Relaxed structures from a DFT study of Y on Al's site in ScAl7N8 (Cm)

They can include metastable forms and reference structures, such as a clean host or a free molecule. Learned potentials proposed many of the starting structures, and made any amorphous part.

A periodic cell (Al27N32Sc4Y, charge -1, atomic moments summing to 0.6 μB), relaxed in r2SCAN:
64
Lattice="-5.0116 6.3218 5.4805 5.0116 6.3218 -5.4805 -5.0257 6.3218 -5.484" pbc="T T T"
Al 0.007 11.036 -8.179
N -0.654 9.461 -7.42
Al -2.531 9.469 -7.332
Al -2.469 12.636 -7.312
N -0.556 12.625 -7.294
Al -2.546 15.791 -7.325
N 2.309 6.336 -5.475
N -3.055 9.493 -5.484
Sc -0.014 9.512 -5.474
N 2.067 9.457 -5.459
N -2.97 12.641 -5.492
Al -5.003 15.809 -5.47
N -3.086 15.783 -5.482
Al -4.98 9.466 -5.439
Sc -5.038 12.622 -5.445
Al -2.471 11.077 -4.56
Al -2.46 14.216 -4.561
Al -2.531 7.922 -4.506
Al 2.626 7.926 -4.516
N -5.536 7.988 -4.468
N -5.604 10.927 -4.496
N -0.598 11.178 -4.514
N -5.61 14.335 -4.55
N -5.543 17.278 -4.464
N -0.695 8.022 -4.351
N -3.053 11.046 -2.755
Al 0.02 11.069 -2.763
Al -5.003 14.265 -2.813
N -3.124 4.714 -2.66
Al 0.004 4.701 -2.653
N 1.925 4.746 -2.738
Al -4.998 7.892 -2.707
N -3.104 7.907 -2.68
Al 0.01 7.918 -2.676
N 1.919 7.87 -2.733
Al -4.989 11.01 -2.705
N -3.08 14.233 -2.735
N -5.674 12.675 -2.147
N -5.706 9.431 -1.976
N -0.567 12.644 -1.987
N -0.621 6.317 -1.909
Al -7.525 12.642 -1.904
Al -2.435 12.635 -1.88
Al -2.443 3.142 -1.803
N -0.535 3.108 -1.761
Al -2.511 6.311 -1.824
Al -2.436 9.491 -1.821
N -0.528 9.52 -1.8
Sc -4.981 9.535 -0.06
Al -4.988 6.336 0.029
N -3.029 6.307 0.028
N -2.885 9.463 0.003
N -7.921 12.635 -0.012
Y -5.021 12.565 -0.038
Sc -0.041 12.635 -0.017
Al -2.457 7.908 0.936
Al -2.401 11.023 0.933
Al -2.451 4.708 0.951
N -5.607 7.809 0.964
Al -7.57 11.018 0.99
N -5.766 10.926 1.195
N -3.108 4.722 2.736
Al -4.994 7.902 2.706
N -3.106 7.911 2.728

A periodic cell (Al27N32Sc4Y, charge +1, atomic moments summing to 0.8 μB), relaxed in r2SCAN:
64
Lattice="-5.0116 6.3218 5.4805 5.0116 6.3218 -5.4805 -5.0257 6.3218 -5.484" pbc="T T T"
Al 0.018 11.048 -8.185
N -0.637 9.464 -7.425
Al -2.517 9.475 -7.33
Al -2.455 12.644 -7.308
N -0.541 12.645 -7.296
Y -0.034 6.324 -5.484
N 2.251 6.323 -5.476
Al -4.98 9.467 -5.469
N -3.046 9.501 -5.481
Sc -0.014 9.541 -5.485
N 2.059 9.457 -5.472
N -2.99 12.645 -5.496
Al -4.98 15.821 -5.469
N -3.045 15.788 -5.481
N -5.614 10.944 -4.563
Al -2.481 11.092 -4.552
Al -2.481 14.197 -4.552
N -5.614 14.345 -4.564
Al -2.555 7.942 -4.497
Al 2.625 7.932 -4.523
N -5.535 7.996 -4.473
N -0.603 11.184 -4.504
N -5.536 17.293 -4.473
N -0.701 8.035 -4.336
Al -4.992 11.024 -2.823
Al 0.033 11.076 -2.758
Al -4.992 14.265 -2.823
N -3.102 4.718 -2.679
Al 0.042 4.685 -2.663
N 1.946 4.753 -2.73
Al -4.993 7.919 -2.704
N -3.102 7.928 -2.679
N 1.946 7.893 -2.73
Al 0.042 7.96 -2.663
N -3.079 11.059 -2.736
N -3.079 14.231 -2.736
N -5.623 12.645 -2.125
N -0.629 6.323 -2
N -0.57 12.644 -1.974
N -5.648 9.503 -1.946
Al -7.497 12.645 -1.909
Al -2.44 12.645 -1.88
Al -2.445 3.14 -1.814
N -0.529 3.113 -1.792
Al -2.534 6.323 -1.84
Al -7.528 9.493 -1.85
Al -2.444 9.506 -1.814
N -0.529 9.532 -1.791
Al -4.978 6.323 0.023
N -3.02 6.323 0.016
Sc -0.031 6.322 -0.019
Sc -5.024 9.427 -0.005
N -2.952 9.511 0.008
N -7.875 12.644 -0.006
Al -2.464 4.715 0.928
Al -2.463 7.93 0.928
N -5.615 7.784 0.977
Al -7.566 11.024 0.984
Al -2.387 11.035 0.957
N -5.713 10.932 1.144
N -3.088 4.735 2.73
Al -4.979 7.891 2.723
N -3.088 7.911 2.73
Sc -5.013 6.323 5.465

A periodic cell (Al27N32Sc4Y), relaxed in r2SCAN:
64
Lattice="-5.0116 6.3218 5.4805 5.0116 6.3218 -5.4805 -5.0257 6.3218 -5.484" pbc="T T T"
Al 0.014 10.98 -8.202
N -0.654 9.431 -7.443
Al -2.524 9.467 -7.345
Al -2.492 12.569 -7.262
Al -2.578 15.87 -7.276
N -0.62 12.384 -7.151
N -2.928 6.342 -5.492
Al 0.02 6.33 -5.475
N -3.033 9.478 -5.48
Sc -0.033 9.511 -5.513
N 2.025 9.512 -5.509
Sc -5.05 12.635 -5.453
N -2.997 12.637 -5.446
Al 0.023 12.587 -5.4
Al -4.997 15.81 -5.427
N -3.069 15.816 -5.427
Al -2.394 7.894 -4.555
Al 2.485 7.913 -4.619
N -0.512 7.829 -4.502
N -5.605 10.933 -4.481
Al -2.487 11.068 -4.524
Al -2.479 14.211 -4.543
N -5.618 14.32 -4.496
N -5.609 17.313 -4.483
N -0.615 11.126 -4.446
N -3.084 4.745 -2.725
N 1.921 4.731 -2.742
Al 0.033 4.771 -2.746
Y -5.079 7.911 -2.725
N -2.854 7.922 -2.726
Al 0.066 7.891 -2.726
N 2.032 7.888 -2.719
N -3.088 11.039 -2.716
Al -4.993 11.115 -2.716
Al 0.029 11.083 -2.73
Al -4.98 14.242 -2.75
N -3.076 14.242 -2.73
N -0.648 12.643 -1.979
N -0.536 3.185 -1.884
N -0.561 6.321 -1.918
Al -2.519 12.644 -1.852
Al -2.446 3.171 -1.841
Al -2.442 6.309 -1.834
Al -2.371 9.5 -1.812
N -0.459 9.497 -1.798
N -5.746 9.732 -1.781
Al -7.452 12.662 -1.843
N -5.545 12.694 -1.837
Al 0.035 3.18 -0.06
Sc 0.018 12.616 -0.077
N -3.02 6.317 0.015
N -2.93 9.485 -0.007
N -3.062 12.619 -0.009
Sc -5.009 9.537 0.064
N -0.676 1.665 0.698
Al -2.467 4.716 0.947
Al -2.469 7.916 0.941
Al -7.488 11.095 0.948
Al -2.46 11.058 0.939
N -5.608 7.802 0.956
N -5.618 11.204 1.006
N -3.095 4.786 2.748
Al -5.004 7.886 2.724
N -3.1 7.888 2.742

A periodic cell (Al27N32Sc4Y, charge +2), relaxed in r2SCAN:
64
Lattice="-5.0116 6.3218 5.4805 5.0116 6.3218 -5.4805 -5.0257 6.3218 -5.484" pbc="T T T"
Al -0.025 10.88 -8.189
N -0.655 9.344 -7.421
Al -2.705 15.755 -7.426
Al -2.52 9.431 -7.338
Al -2.546 12.544 -7.279
N -0.699 12.231 -7.08
N 2.08 6.359 -5.45
N -3.044 9.488 -5.455
N 2.033 9.53 -5.481
Sc -0.026 9.555 -5.508
Al -4.983 9.652 -5.453
Sc -4.961 12.772 -5.5
N -2.937 15.828 -5.507
N -3.072 6.381 -5.439
Sc 4.845 6.514 -5.415
N -2.939 12.649 -5.421
Al -4.928 15.865 -5.433
Al -0.035 12.556 -5.341
N -0.46 7.809 -4.598
Al -2.326 7.909 -4.61
N -5.629 11.138 -4.586
Al -2.469 11.081 -4.505
Al -2.447 14.22 -4.534
N -5.64 14.403 -4.505
N -5.579 17.379 -4.501
Al 2.346 7.989 -4.445
N -0.615 11.129 -4.351
N -5.783 8.471 -4.04
Al -4.988 11.082 -2.876
Al 0.074 4.661 -2.77
N 1.94 4.662 -2.766
Al -5.006 14.171 -2.751
N -3.099 4.742 -2.727
N 1.801 7.808 -2.674
N -2.472 7.894 -2.718
Al -0.148 7.855 -2.739
N -3.1 11.032 -2.7
Al 0.058 11.11 -2.655
N -3.087 14.226 -2.739
N -5.807 9.309 -2.587
Y -4.593 7.493 -2.492
N -0.477 6.19 -1.93
Al -2.506 12.65 -1.852
N -0.614 12.678 -1.88
Al -2.461 3.137 -1.813
N -0.54 3.11 -1.783
Al -2.278 6.19 -1.791
Al -2.304 9.54 -1.798
N -0.42 9.534 -1.754
N -5.557 12.544 -1.815
Al -7.496 12.635 -1.811
Sc -5.176 9.526 -0.17
N -3.082 6.356 -0.051
N -3.066 9.497 -0.065
Al -4.905 12.623 -0.004
Al -2.483 4.788 0.922
N -5.564 7.866 0.941
Al -2.508 7.946 0.911
Al -2.472 11.028 0.929
Al -7.504 11.123 0.936
N -5.594 11.132 0.947
N -3.074 4.778 2.74
Al -4.966 7.892 2.735
N -3.081 7.857 2.737

A periodic cell (Al27N32Sc4Y, charge -2), relaxed in r2SCAN:
64
Lattice="-5.0116 6.3218 5.4805 5.0116 6.3218 -5.4805 -5.0257 6.3218 -5.484" pbc="T T T"
Al 0.063 11.008 -8.219
N -0.597 9.438 -7.532
Al -2.456 9.503 -7.403
Al -2.466 12.6 -7.263
Al -2.569 15.846 -7.275
N -0.573 12.422 -7.167
N -2.756 9.626 -5.562
Sc -4.899 6.481 -5.487
Sc -0.24 9.53 -5.515
N 1.848 9.55 -5.529
Al -4.891 9.294 -5.442
Sc -5.026 12.576 -5.437
N -2.97 12.67 -5.441
Al -4.977 15.846 -5.424
N -3.052 15.799 -5.421
Al -2.601 7.915 -4.566
Al 2.187 7.897 -4.615
N -0.549 7.812 -4.485
N -5.568 10.843 -4.483
Al -2.415 11.136 -4.513
Al -2.443 14.223 -4.533
N -5.569 14.311 -4.525
N -5.561 17.384 -4.508
N -0.559 11.206 -4.403
Y -5.06 7.936 -2.909
N 1.959 4.762 -2.761
Al -4.927 14.237 -2.774
N -3.04 4.741 -2.719
Al 0.07 4.734 -2.716
Al -0.021 7.886 -2.7
N 1.935 7.887 -2.672
N -3.054 11.046 -2.712
Al -4.964 11.089 -2.726
Al 0.065 11.11 -2.695
N -3.028 14.237 -2.721
N -2.767 7.922 -2.623
N -0.54 6.276 -1.891
Al -7.415 12.635 -1.879
N -5.525 12.686 -1.903
N -0.608 12.658 -1.921
Al -2.433 3.16 -1.779
N -0.494 3.157 -1.825
Al -2.417 6.305 -1.809
Al -2.341 9.507 -1.789
N -0.444 9.527 -1.784
N -5.726 9.704 -1.794
Al -2.492 12.649 -1.799
N -7.757 12.565 -0.066
N -2.965 6.305 0.042
Sc -4.947 9.515 0.035
N -2.869 9.501 0.025
Al -5.13 12.617 0.001
N -3.21 12.564 -0.036
Al -4.929 6.289 0.071
N -1.075 1.629 0.659
Al -2.463 4.649 0.936
Al -2.418 7.916 0.94
Al -7.446 11.053 0.95
Al -2.431 11.116 0.922
N -5.568 7.817 0.969
N -5.59 11.123 1.041
N -3.065 4.762 2.737
Al -4.98 7.888 2.745
N -3.066 7.892 2.737

A periodic cell (Al27N32Sc4Y, charge -2, atomic moments summing to 1.2 μB), relaxed in r2SCAN:
64
Lattice="-5.0116 6.3218 5.4805 5.0116 6.3218 -5.4805 -5.0257 6.3218 -5.484" pbc="T T T"
Al 0.031 11.05 -8.254
N -0.634 9.452 -7.464
Al -2.5 9.477 -7.348
Al -2.574 15.865 -7.281
Al -2.524 12.558 -7.242
N -0.697 12.304 -7.097
N 1.938 6.302 -5.462
Al -4.98 9.504 -5.504
N -3.004 9.49 -5.469
N 1.997 9.529 -5.489
Sc -0.057 9.573 -5.521
Sc -4.95 6.307 -5.384
N -3.03 12.647 -5.418
Al -5.001 15.796 -5.438
N -3.075 15.803 -5.42
Al 2.481 7.928 -4.596
N -0.493 7.845 -4.534
Al -2.383 7.877 -4.548
N -5.593 10.953 -4.478
Al -2.465 11.095 -4.502
Al -2.497 14.21 -4.494
N -5.605 14.31 -4.486
N -5.648 17.242 -4.507
N -0.599 11.186 -4.421
Al 0.028 4.747 -2.765
N -3.041 4.719 -2.714
N 1.906 4.722 -2.736
Y -5.044 7.822 -2.663
N -2.786 7.931 -2.725
Al 0.04 7.894 -2.743
N 1.996 7.877 -2.702
N -3.072 11.047 -2.693
Al -4.987 11.103 -2.711
Al 0.025 11.116 -2.697
Al -4.975 14.248 -2.735
N -3.082 14.24 -2.682
N -0.549 6.308 -1.94
N -0.624 12.641 -1.879
N -5.533 12.695 -1.851
Al -2.434 3.166 -1.804
N -0.523 3.195 -1.838
Al -2.429 6.31 -1.84
Al -2.368 9.49 -1.797
N -0.451 9.497 -1.804
N -5.778 9.753 -1.822
Al -7.438 12.649 -1.847
Al -2.487 12.646 -1.803
N -2.963 6.305 0.029
Sc -0.051 6.311 0.021
Sc -4.997 9.403 0.004
N -2.905 9.486 0.006
N -7.862 12.645 -0.03
Al -5.001 12.632 0.004
Al -4.979 6.382 0.063
N -0.717 1.728 0.723
Al -2.459 7.92 0.942
Al -2.475 11.049 0.944
Al -7.444 11.078 0.947
Al -2.459 4.713 0.964
N -5.585 11.163 0.985
N -5.664 7.799 1.098
N -3.103 4.788 2.749
Al -5.006 7.877 2.809
N -3.089 7.889 2.753

A periodic cell (Al27N32Sc4Y, charge -4), relaxed in r2SCAN:
64
Lattice="-5.0116 6.3218 5.4805 5.0116 6.3218 -5.4805 -5.0257 6.3218 -5.484" pbc="T T T"
Al 0.044 11.046 -8.241
N -0.568 9.444 -7.565
Al -2.44 9.481 -7.367
Al -2.477 12.585 -7.215
N -0.606 12.395 -7.116
N 1.859 9.617 -5.583
Sc -4.972 6.5 -5.511
Sc -0.251 9.518 -5.514
N -2.455 9.605 -5.511
Sc -5.026 12.525 -5.441
N -2.968 12.653 -5.397
N -3.049 15.839 -5.388
Al -4.974 15.85 -5.425
N 3.75 7.877 -4.764
Al 1.974 7.875 -4.628
Al -2.981 8.002 -4.634
N -5.545 14.288 -4.571
N -0.021 7.796 -4.475
N -5.6 10.791 -4.506
Al -2.345 11.125 -4.497
Al -2.418 14.234 -4.514
N -5.587 17.344 -4.508
N -0.49 11.225 -4.39
Y -5.245 7.918 -2.873
N -3.08 4.813 -2.756
Al -4.965 11.071 -2.752
Al -4.934 14.242 -2.809
Al 0.033 4.777 -2.736
N 1.935 4.751 -2.74
Al 0.054 7.905 -2.656
N -2.776 7.971 -2.698
N -3.06 11.04 -2.748
Al 0.082 11.125 -2.686
N -3.055 14.244 -2.732
N 1.989 7.901 -2.541
N -0.657 12.632 -1.971
N -5.52 12.691 -1.954
N -0.652 3.266 -1.921
N -0.552 6.316 -1.891
Al -2.436 6.367 -1.863
Al -7.414 12.688 -1.883
Al -2.526 3.224 -1.841
Al -2.344 9.512 -1.825
N -0.435 9.54 -1.785
Al -2.504 12.637 -1.825
Al -7.557 9.559 -1.749
N -5.715 9.754 -1.741
Al -0.168 2.817 -0.096
N -3.21 12.46 -0.105
N -7.684 12.655 -0.064
N -2.955 6.332 0.009
N -2.854 9.485 -0.006
Al -5.121 12.601 -0.037
Al -4.914 6.316 0.095
Sc -4.927 9.527 0.07
Al -2.484 4.665 0.918
Al -2.393 7.922 0.902
Al -7.453 11.129 0.949
Al -2.429 11.097 0.91
N -5.547 7.834 1.016
N -5.603 11.151 1.029
N -3.015 7.916 2.676
N -3.05 4.785 2.753
Al -4.94 7.922 2.907

A periodic cell (Al27N32Sc4Y, charge -4, atomic moments summing to 1 μB), relaxed in r2SCAN:
64
Lattice="-5.0116 6.3218 5.4805 5.0116 6.3218 -5.4805 -5.0257 6.3218 -5.484" pbc="T T T"
Al 0.069 11.066 -8.257
N -0.552 9.452 -7.582
Al -2.413 9.496 -7.401
Al -2.472 12.583 -7.22
N -0.606 12.377 -7.109
N -2.482 9.615 -5.556
N 1.855 9.621 -5.571
Sc -4.961 6.476 -5.489
Sc -0.251 9.528 -5.529
Sc -5.033 12.553 -5.446
N -2.968 12.657 -5.401
Al -4.98 15.84 -5.43
N -3.057 15.836 -5.39
N 3.76 7.877 -4.799
Al 1.98 7.879 -4.63
Al -2.972 8.036 -4.615
N -5.56 14.296 -4.558
N -0.034 7.801 -4.489
N -5.65 10.867 -4.515
Al -2.36 11.124 -4.506
Al -2.429 14.234 -4.517
N -5.598 17.327 -4.525
N -0.504 11.222 -4.39
Y -5.25 7.929 -2.883
N 1.942 4.754 -2.755
Al -4.953 11.041 -2.778
Al -4.925 14.237 -2.802
N -3.044 4.774 -2.74
Al 0.044 4.757 -2.719
Al 0.043 7.896 -2.669
N -2.757 7.954 -2.704
N -3.044 11.048 -2.747
Al 0.071 11.12 -2.685
N -3.039 14.244 -2.724
N 1.989 7.898 -2.555
N -0.64 12.639 -1.957
N -0.577 3.223 -1.852
N -0.552 6.304 -1.897
Al -2.44 6.352 -1.867
Al -7.406 12.677 -1.878
N -5.515 12.68 -1.95
Al -2.481 3.202 -1.808
Al -2.352 9.507 -1.837
N -0.439 9.53 -1.788
Al -7.571 9.561 -1.754
Al -2.494 12.638 -1.821
N -5.735 9.763 -1.734
N -3.207 12.46 -0.103
N -7.706 12.659 -0.057
Al -0.123 2.879 0.039
N -2.983 6.35 0.003
N -2.87 9.479 -0.014
Al -5.11 12.595 -0.036
Al -4.93 6.311 0.088
Sc -4.939 9.528 0.059
Al -2.511 4.692 0.916
Al -2.408 7.923 0.908
Al -2.434 11.091 0.9
N -5.559 7.836 1.014
Al -7.453 11.125 0.952
N -5.602 11.144 1.042
N -3.032 7.915 2.695
N -3.065 4.79 2.754
Al -4.954 7.91 2.857

A periodic cell (Al27N32Sc4Y, charge -3, atomic moments summing to 0.6 μB), relaxed in r2SCAN:
64
Lattice="-5.0116 6.3218 5.4805 5.0116 6.3218 -5.4805 -5.0257 6.3218 -5.484" pbc="T T T"
Al 0.072 11.062 -8.257
N -0.551 9.459 -7.576
Al -2.41 9.507 -7.398
Al -2.478 12.585 -7.227
N -0.606 12.395 -7.125
N 1.872 9.612 -5.571
Sc -4.976 6.454 -5.458
Sc -0.24 9.53 -5.524
N -2.483 9.608 -5.549
Sc -5.032 12.547 -5.439
N -2.977 12.654 -5.41
Al -4.981 15.836 -5.433
N -3.057 15.838 -5.401
N 3.762 7.872 -4.776
Al 1.98 7.874 -4.618
Al -2.914 8.01 -4.63
N -5.562 14.29 -4.55
N -0.056 7.804 -4.481
N -5.622 10.833 -4.486
Al -2.359 11.126 -4.511
Al -2.443 14.236 -4.534
N -5.596 17.329 -4.523
N -0.504 11.227 -4.387
Y -5.21 7.912 -2.874
N 1.939 4.755 -2.754
Al -4.922 14.245 -2.797
N -3.039 4.776 -2.74
Al 0.044 4.753 -2.718
Al 0.054 7.898 -2.661
N -2.793 7.964 -2.712
N -3.05 11.049 -2.747
Al -4.959 11.088 -2.74
Al 0.078 11.127 -2.68
N -3.034 14.241 -2.733
N 1.988 7.898 -2.559
N -0.56 3.183 -1.852
N -0.554 6.303 -1.891
Al -2.438 6.355 -1.864
Al -7.414 12.678 -1.879
N -5.524 12.699 -1.931
N -0.611 12.671 -1.945
Al -2.487 3.195 -1.819
Al -2.35 9.51 -1.828
N -0.446 9.534 -1.79
Al -7.561 9.557 -1.763
N -5.716 9.753 -1.758
Al -2.483 12.643 -1.822
N -3.197 12.465 -0.103
N -7.737 12.657 -0.065
Al -0.201 2.898 0.024
N -2.972 6.342 0.011
Sc -4.939 9.54 0.049
N -2.87 9.476 -0.007
Al -5.095 12.599 -0.027
Al -4.926 6.306 0.077
Al -2.506 4.685 0.924
Al -2.412 7.923 0.921
Al -7.459 11.122 0.948
Al -2.439 11.087 0.904
N -5.571 7.836 0.97
N -5.607 11.149 1.041
N -3.057 7.921 2.716
N -3.057 4.788 2.754
Al -4.976 7.905 2.767

A periodic cell (Al27N32Sc4Y, charge -3, atomic moments summing to 1.7 μB), relaxed in r2SCAN:
64
Lattice="-5.0116 6.3218 5.4805 5.0116 6.3218 -5.4805 -5.0257 6.3218 -5.484" pbc="T T T"
Sc -0.042 12.634 -10.781
Al 0.03 11.033 -8.258
N -0.628 9.422 -7.47
Al -2.487 9.475 -7.353
Al -2.472 12.54 -7.299
N -0.665 12.208 -7.011
N -2.98 9.515 -5.479
N 1.993 9.515 -5.473
Al -4.943 9.564 -5.528
Sc -0.064 9.593 -5.524
Al -4.976 15.755 -5.457
N -3.001 12.653 -5.447
N -3.05 15.79 -5.427
Al 2.538 7.89 -4.568
Al -2.417 7.877 -4.542
N -0.516 7.853 -4.544
N -5.585 11.001 -4.494
Al -2.446 11.109 -4.509
Al -2.476 14.204 -4.502
N -5.601 14.281 -4.495
N -5.618 17.148 -4.513
N -0.591 11.185 -4.376
Al 0.018 4.751 -2.788
Al 0.038 7.902 -2.76
N -3.033 4.703 -2.709
N 1.89 4.7 -2.736
Y -5.132 7.778 -2.662
N -2.823 7.933 -2.724
N 1.983 7.906 -2.682
Al -4.987 11.111 -2.722
N -3.074 11.057 -2.706
Al 0.027 11.115 -2.662
Al -4.975 14.23 -2.742
N -3.079 14.235 -2.693
N -0.568 6.315 -1.968
N -0.523 3.213 -1.85
Al -2.454 6.316 -1.85
N -0.623 12.644 -1.858
N -5.55 12.693 -1.85
Al -2.433 3.158 -1.791
Al -2.395 9.485 -1.796
N -0.469 9.485 -1.803
Al -7.572 9.554 -1.803
N -5.772 9.771 -1.838
Al -2.483 12.646 -1.811
Al -7.459 12.654 -1.827
N -2.967 6.31 0.034
Sc -0.022 6.322 -0.019
Sc -4.999 9.402 -0.014
N -2.912 9.502 0.015
N -7.91 12.647 -0.017
Al -5.003 12.642 -0.005
N -3.083 12.627 -0.008
Al -4.97 6.373 0.097
N -0.68 1.833 0.691
Al -2.458 7.926 0.941
Al -7.463 11.087 0.947
Al -2.454 4.714 0.962
Al -2.433 11.087 0.966
N -5.6 11.169 0.964
N -5.647 7.801 1.122
N -3.103 4.796 2.753
Al -5 7.88 2.833
N -3.087 7.89 2.757

A periodic cell (Al27N32Sc4Y, charge -1, atomic moments summing to 0.6 μB), relaxed in r2SCAN:
64
Lattice="-5.0116 6.3218 5.4805 5.0116 6.3218 -5.4805 -5.0257 6.3218 -5.484" pbc="T T T"
Al 0.016 10.971 -8.195
N -0.65 9.422 -7.432
Al -2.518 9.469 -7.336
Al -2.59 15.875 -7.264
N -0.657 12.333 -7.155
Al -2.507 12.559 -7.25
N -2.907 6.335 -5.485
Al 0.023 6.307 -5.463
Al -4.976 9.496 -5.507
N -3.013 9.487 -5.469
Sc -0.03 9.545 -5.502
N 2.031 9.512 -5.486
N -3.019 12.645 -5.433
Al -5.011 15.812 -5.421
N -3.089 15.811 -5.415
N -5.685 7.987 -4.757
Al -2.379 7.892 -4.554
Al 2.504 7.914 -4.598
N -0.495 7.835 -4.517
N -5.591 10.934 -4.468
Al -2.468 11.089 -4.515
N -0.598 11.178 -4.454
Al -2.501 14.213 -4.509
N -5.601 14.318 -4.477
N -5.601 17.313 -4.469
Al 0.031 4.757 -2.756
N -3.076 4.74 -2.715
N 1.914 4.722 -2.732
N -2.829 7.915 -2.743
Al 0.06 7.891 -2.732
N 2.022 7.884 -2.705
N -3.08 11.038 -2.701
Al -4.992 11.107 -2.702
Al 0.021 11.1 -2.73
Al -4.978 14.235 -2.728
N -3.085 14.243 -2.691
Y -5.074 7.903 -2.643
N -0.551 6.315 -1.928
N -0.645 12.636 -1.929
Al -2.437 3.173 -1.816
N -0.53 3.193 -1.842
Al -2.434 6.317 -1.83
Al -2.372 9.48 -1.801
N -0.455 9.499 -1.802
N -5.787 9.765 -1.789
Al -2.513 12.641 -1.823
Al -7.445 12.653 -1.835
N -5.54 12.691 -1.832
N -2.961 6.304 0.033
Sc -0.046 6.309 0.032
Al -4.967 6.375 0.044
Sc -4.968 9.423 0.033
N -2.867 9.498 0.018
Sc -9.999 12.624 -0.038
N -3.057 12.622 0.014
Al -7.458 11.077 0.948
Al -2.455 4.712 0.969
Al -2.453 7.917 0.951
Al -2.453 11.062 0.957
N -5.6 11.173 0.997
N -5.662 7.798 1.066
N -3.109 4.792 2.756
Al -5.011 7.887 2.777
N -3.098 7.885 2.758

A periodic cell (Al27N32Sc4Y, charge +1, atomic moments summing to 0.8 μB), relaxed in r2SCAN:
64
Lattice="-5.0116 6.3218 5.4805 5.0116 6.3218 -5.4805 -5.0257 6.3218 -5.484" pbc="T T T"
Al 0.041 10.937 -8.218
N -0.652 9.42 -7.436
Al -2.525 9.455 -7.343
Al -2.532 12.554 -7.263
Al -2.592 15.868 -7.282
N -0.627 12.311 -7.116
N -2.933 6.336 -5.49
Al 0.029 6.329 -5.467
Al -4.969 9.498 -5.54
N -3.019 9.475 -5.477
Sc -0.045 9.499 -5.502
N 2.017 9.507 -5.505
Sc -5.052 12.63 -5.449
N -2.989 12.629 -5.447
Al -4.993 15.805 -5.433
N -3.054 15.811 -5.435
N -5.687 8.004 -4.742
Al 2.484 7.918 -4.617
N -0.517 7.818 -4.491
Al -2.407 7.884 -4.544
N -5.603 10.921 -4.475
Al -2.487 11.061 -4.519
Al -2.47 14.21 -4.541
N -5.607 14.318 -4.492
N -5.597 17.314 -4.485
N -0.615 11.133 -4.44
N -3.073 4.737 -2.723
N 1.925 4.718 -2.744
Al 0.034 4.761 -2.745
Y -5.133 7.86 -2.676
N -2.898 7.909 -2.719
Al 0.07 7.882 -2.722
N 2.05 7.878 -2.715
N -3.081 11.034 -2.712
Al -4.976 11.123 -2.722
Al 0.038 11.071 -2.719
Al -4.967 14.229 -2.748
N -3.068 14.236 -2.731
N -0.639 12.639 -1.983
N -0.529 3.174 -1.872
N -0.554 6.314 -1.915
Al -2.513 12.64 -1.854
Al -2.441 3.161 -1.834
Al -2.436 6.305 -1.835
Al -2.375 9.486 -1.817
N -0.457 9.484 -1.803
N -5.742 9.727 -1.808
Al -7.451 12.657 -1.839
N -5.54 12.684 -1.828
N -3.007 6.313 0.015
N -2.919 9.483 -0.006
N -3.043 12.623 -0.005
Al -4.956 6.266 0.119
Sc -4.989 9.538 0.064
Al -2.47 4.708 0.947
N -5.597 7.808 0.948
Al -2.458 7.916 0.944
Al -7.484 11.092 0.946
Al -2.451 11.055 0.938
N -5.612 11.194 1.004
N -3.091 4.781 2.746
Al -4.993 7.887 2.722
N -3.092 7.88 2.741
Sc -4.992 6.304 5.405
